Relaxed surfaces of Cr5B6 (Cmmm)

Miller indices refer to the conventional cell with roughly a = 2.9 Å, b = 20.6 Å, c = 2.9 Å. A slab's termination, or an adsorbate's site, needn't be the most stable one. Unless it was free, the lattice is the bulk crystal's, which may come from another functional.

A (131) slab (36 B and 30 Cr atoms), relaxed in PBEsol:
66
Lattice="4.1023 0 0 1.0605 10.7874 0 0 0 25.0422" pbc="T T F"
B 3.052 0.965 7.174
B 4.02 4.952 7.296
B 3.089 8.818 7.362
Cr 0.97 1.487 7.52
Cr 2.006 5.492 7.645
B 3.044 10.471 7.55
B 0.965 3.644 7.7
Cr 3.02 3.022 7.835
B 1.959 7.656 7.81
Cr 0.971 9.655 7.759
Cr 4.019 7.024 7.95
B 0.996 0.216 9.086
B 1.959 4.246 9.232
Cr 3.009 0.854 9.328
B 1.012 8.21 9.295
Cr 4.047 4.864 9.458
Cr 3.052 9.03 9.621
Cr 0.936 2.404 9.687
Cr 2.001 6.42 9.813
B 1 9.843 9.816
B 2.993 2.997 9.916
B 4.05 7.023 10.022
B 4.065 10.461 11.074
Cr 0.954 0.266 11.242
B 4.013 3.677 11.197
B 3.018 7.626 11.287
Cr 1.961 4.27 11.362
Cr 0.977 8.437 11.543
Cr 3.001 1.821 11.707
Cr 4.017 5.838 11.829
B 3.024 9.265 11.789
B 0.944 2.414 11.882
B 1.969 6.419 11.992
B 1.993 9.891 13.05
B 1.958 3.109 13.16
Cr 4.048 10.473 13.214
Cr 4.004 3.702 13.335
B 0.938 7.045 13.253
Cr 2.985 7.873 13.499
Cr 0.941 1.253 13.68
B 2.992 1.846 13.845
Cr 1.949 5.257 13.8
B 0.944 8.684 13.755
B 4 5.85 13.968
B 4.015 9.287 15.021
B 4.011 2.526 15.126
B 2.963 6.467 15.226
Cr 1.962 9.891 15.229
Cr 1.966 3.119 15.355
Cr 0.911 7.28 15.421
Cr 2.957 0.659 15.584
Cr 3.996 4.669 15.715
B 2.951 8.1 15.747
B 0.944 1.277 15.81
B 1.906 5.306 15.957
Cr 4.047 9.286 17.092
Cr 3.985 2.501 17.207
B 2.003 8.655 17.232
B 1.937 1.879 17.342
Cr 2.991 6.656 17.284
Cr 0.896 0.031 17.397
Cr 1.932 4.036 17.523
B 0.919 5.839 17.492
B 2.984 0.57 17.746
B 0.874 7.492 17.68
B 3.952 4.558 17.868

A (111) slab (36 B and 30 Cr atoms), relaxed in PBEsol:
66
Lattice="4.1023 0 0 -1.0139 10.3901 0 0 0 26.1685" pbc="T T F"
B 1.02 1.752 7.133
Cr 3.044 2.372 7.392
B 3.013 4.51 7.415
Cr 0.987 3.846 7.536
B -0.055 0.592 7.76
B 3.08 9.324 7.912
Cr 0.97 10.244 8.132
B -0.043 5.543 8.315
B 1.963 8.246 8.586
Cr 2.01 6.025 8.66
Cr -0.08 7.695 8.821
B 3.074 1.422 9.182
Cr 0.985 2.13 9.275
Cr 3.033 3.672 9.425
B 0.943 4.368 9.487
B 1.011 9.112 9.91
B 2.006 0.431 10.114
Cr 3.049 10 10.08
B 1.987 5.254 10.581
Cr -0.077 5.855 10.628
Cr 2.004 7.48 10.785
B -0.053 8.083 10.842
B 0.974 1.279 11.237
Cr 3.021 1.903 11.287
Cr 0.955 3.512 11.44
B 3.003 4.135 11.516
B 3.024 8.928 11.972
Cr 0.981 9.779 12.074
B 4.036 0.241 12.159
B -0.071 5.047 12.618
Cr 1.978 5.657 12.683
Cr -0.073 7.279 12.837
B 1.976 7.883 12.889
B 3 1.09 13.28
Cr 0.947 1.694 13.331
Cr 2.999 3.316 13.485
B 0.945 3.926 13.551
B 0.94 8.732 14.01
Cr 2.982 9.584 14.094
B 1.952 0.045 14.196
B 1.974 4.838 14.652
Cr -0.081 5.461 14.728
Cr 1.955 7.07 14.881
B -0.1 7.694 14.931
B 0.927 0.89 15.327
Cr 2.973 1.493 15.384
Cr 0.952 3.118 15.54
B 2.99 3.72 15.588
B 2.97 8.542 16.054
Cr 0.914 9.363 16.088
B 2.952 10.251 16.259
B -0.068 4.605 16.682
Cr 1.944 5.301 16.744
Cr -0.11 6.843 16.894
B 1.903 7.551 16.986
Cr 0.954 1.278 17.347
Cr 2.966 2.948 17.509
B 3.014 0.727 17.582
B 0.917 3.431 17.853
Cr 2.993 9.119 18.036
B 0.882 10.039 18.257
B 0.93 8.382 18.409
Cr -0.113 5.127 18.632
B 1.964 4.463 18.754
Cr 1.932 6.601 18.776
B -0.146 7.221 19.035

A (101) slab (60 B and 50 Cr atoms), relaxed in PBEsol:
110
Lattice="4.1023 0 0 0 20.6787 0 0 0 23.5095" pbc="T T F"
B 2.1 5.678 7.132
B 4.093 8.448 7.104
B 4.093 12.23 7.104
B 2.1 15 7.132
B 2.037 0.826 7.161
B 2.037 19.853 7.161
Cr 0.024 6.319 7.313
Cr 2.076 7.805 7.308
Cr 2.076 12.874 7.308
Cr 0.024 14.36 7.313
Cr 0.027 0 7.375
B 3.13 1.869 7.92
B 1.056 4.568 7.934
B 1.062 9.492 7.935
B 1.062 11.187 7.935
B 1.056 16.111 7.934
B 3.13 18.81 7.92
Cr 1.07 2.393 8.232
Cr 3.108 4.06 8.238
Cr 3.142 10.339 8.221
Cr 3.108 16.619 8.238
Cr 1.07 18.285 8.232
B 4.08 0.872 9.201
B 0.071 5.639 9.214
Cr 2.086 6.334 9.21
Cr 0.029 7.899 9.208
B 2.056 8.597 9.18
B 2.056 12.082 9.18
Cr 0.029 12.78 9.208
Cr 2.086 14.344 9.21
B 0.071 15.039 9.214
B 4.08 19.807 9.201
Cr 2.061 0 9.288
B 1.056 1.8 10.211
Cr 3.099 2.427 10.216
Cr 1.087 4.04 10.207
B 3.126 4.657 10.219
B 3.124 9.489 10.2
Cr 1.05 10.339 10.201
B 3.124 11.19 10.2
B 3.126 16.021 10.219
Cr 1.087 16.639 10.207
Cr 3.099 18.252 10.216
B 1.056 18.879 10.211
Cr 0.062 6.301 11.236
Cr 2.099 7.92 11.226
B 0.046 8.531 11.249
B 0.046 12.148 11.249
Cr 2.099 12.759 11.226
Cr 0.062 14.377 11.236
Cr 0.015 0 11.259
B 2.078 0.855 11.264
B 2.109 5.681 11.259
B 2.109 14.998 11.259
B 2.078 19.823 11.264
B 1.104 9.484 12.245
B 1.104 11.195 12.245
B 3.135 1.809 12.261
Cr 1.083 2.419 12.284
Cr 3.12 4.038 12.274
B 1.073 4.659 12.251
Cr 3.166 10.339 12.25
B 1.073 16.02 12.251
Cr 3.12 16.641 12.274
Cr 1.083 18.259 12.284
B 3.135 18.87 12.261
Cr 2.132 0 13.308
B 0.058 0.85 13.309
B 0.056 5.682 13.29
Cr 2.095 6.299 13.303
Cr 0.082 7.913 13.293
B 2.125 8.539 13.299
B 2.125 12.139 13.299
Cr 0.082 12.766 13.293
Cr 2.095 14.379 13.303
B 0.056 14.997 13.29
B 0.058 19.828 13.309
Cr 1.121 10.339 14.222
B 1.125 1.743 14.33
Cr 3.152 2.44 14.302
Cr 1.095 4.005 14.3
B 3.111 4.7 14.295
B 3.204 9.468 14.308
B 3.204 11.211 14.308
B 3.111 15.979 14.295
Cr 1.095 16.674 14.3
Cr 3.152 18.238 14.302
B 1.125 18.936 14.33
Cr 0.039 0 15.289
Cr 0.074 6.28 15.272
Cr 2.112 7.946 15.277
Cr 2.112 12.733 15.277
Cr 0.074 14.399 15.272
B 2.119 0.847 15.574
B 2.125 5.771 15.575
B 0.051 8.471 15.589
B 0.051 12.208 15.589
B 2.125 14.907 15.575
B 2.119 19.831 15.574
Cr 3.154 10.339 16.135
Cr 1.105 2.534 16.202
Cr 3.158 4.021 16.197
Cr 3.158 16.658 16.197
Cr 1.105 18.144 16.202
B 1.145 9.514 16.349
B 1.145 11.165 16.349
B 3.19 1.891 16.406
B 1.082 4.661 16.378
B 1.082 16.018 16.378
B 3.19 18.788 16.406

A (151) slab (36 B and 30 Cr atoms), relaxed in PBEsol with the first 24 atoms held:
66
Lattice="4.1023 0 0 -0.9674 11.541 0 0 0 25.0001" pbc="T T F"
B 0.944 0.984 10.51
B 3.019 6.215 10.815
Cr -0.07 4.367 11.043
B -0.047 9.063 11.082
Cr 0.967 6.985 11.197
B 1.981 4.907 11.311
Cr 2.005 9.602 11.35
B 3.019 7.754 11.578
B 1.958 1.444 11.883
Cr -0.047 11.074 12.08
Cr -0.093 1.984 12.151
B 2.972 0.073 12.348
B 0.944 5.304 12.652
Cr 1.958 3.456 12.881
B 1.981 8.151 12.92
Cr 2.995 6.074 13.034
B -0.093 3.996 13.148
Cr -0.07 8.691 13.187
B 0.944 6.843 13.416
B 3.986 0.533 13.72
Cr 1.981 10.163 13.917
Cr 1.935 1.073 13.988
B -0.07 10.703 14.185
B 2.972 4.393 14.49
B 3.087 8.046 7.149
Cr -0.084 6.248 7.51
B 0.016 10.976 7.458
B 1.992 6.846 7.565
B 3.04 9.654 7.611
Cr 0.962 8.836 7.69
Cr 2.036 11.444 7.884
B 1.969 3.332 8.196
B 3.023 2 8.434
Cr 0.966 1.363 8.457
Cr -0.033 3.826 8.626
B 1.004 7.137 8.977
Cr 2.051 5.273 9.125
B 2.057 9.929 9.216
Cr 3.037 7.894 9.413
B -0.024 5.841 9.488
Cr -0.032 10.515 9.564
B 0.995 8.667 9.745
B -0.092 2.351 10.04
Cr 2.987 0.44 10.183
Cr 1.988 2.907 10.35
Cr -0.111 2.537 14.694
Cr 0.927 5.159 14.818
B -0.086 7.211 14.768
B 1.908 3.105 15.02
Cr 1.969 7.763 15.063
B 2.959 5.914 15.285
B 0.964 11.151 15.548
Cr -0.087 9.233 15.687
Cr 3.994 0.171 15.898
B 2.007 9.807 15.992
Cr 1.948 1.615 16.411
B 0.928 3.396 16.629
Cr 2.996 4.22 16.557
B -0.153 2.101 16.84
B 2.012 6.214 16.834
Cr -0.043 6.86 16.807
B 0.881 4.996 17.088
Cr 1.928 8.321 17.373
B 3.014 10.135 17.468
Cr 0.922 10.696 17.526
B -0.072 8.797 17.813
